Relaxed crystal structures

Sr2InN (Cmcm), relaxed in r2SCAN:
{"group": "Cmcm", "cell": {"a": 3.713, "b": 21.337, "c": 5.275}, "sites": [["Sr", "4c", 0, 0.1174, 0.25], ["Sr", "4c", 0, 0.2824, 0.25], ["In", "4c", 0, 0.4649, 0.25], ["N", "4c", 0, 0.6983, 0.25]]}

Sr2N (R-3m), no spin, relaxed in r2SCAN:
{"group": "R-3m", "cell": {"a": 3.835, "c": 21.047}, "sites": [["Sr", "6c", 0, 0, 0.2686], ["N", "3a", 0, 0, 0]]}
